Relaxed crystal structures

VMnB4 (P-6m2), relaxed in r2SCAN:
{"group": "P-6m2", "cell": {"a": 2.802, "c": 7.248}, "sites": [["V", "1c", "1/3", "2/3", 0], ["Mn", "1f", "2/3", "1/3", 0.5], ["B", "2h", "1/3", "2/3", 0.3081], ["B", "2i", "2/3", "1/3", 0.2165]]}

CrB2 (P63/mmc), no spin, relaxed in r2SCAN:
{"group": "P6_3/mmc", "cell": {"a": 2.791, "c": 7.156}, "sites": [["Cr", "2c", "1/3", "2/3", 0.25], ["B", "4f", "1/3", "2/3", 0.546]]}

TiVB4 (I-4m2), relaxed in r2SCAN:
{"group": "I-4m2", "cell": {"a": 3.051, "c": 10.422}, "sites": [["Ti", "2a", 0, 0, 0], ["V", "2c", 0, 0.5, 0.25], ["B", "4e", 0, 0, 0.4155], ["B", "4f", 0, 0.5, 0.6682]]}

VBeB4 (Pmma), relaxed in r2SCAN:
{"group": "Pmma", "cell": {"a": 5.059, "b": 6.3, "c": 2.947}, "sites": [["V", "2e", 0.25, 0, 0.2408], ["Be", "2f", 0.25, 0.5, 0.0986], ["B", "8l", 0.083, 0.2519, 0.7504]]}

VWB4 (P6/mmm), relaxed in r2SCAN:
{"group": "P6/mmm", "cell": {"a": 3.02, "c": 6.26}, "sites": [["W", "1a", 0, 0, 0], ["V", "1b", 0, 0, 0.5], ["B", "4h", "1/3", "2/3", 0.2615]]}
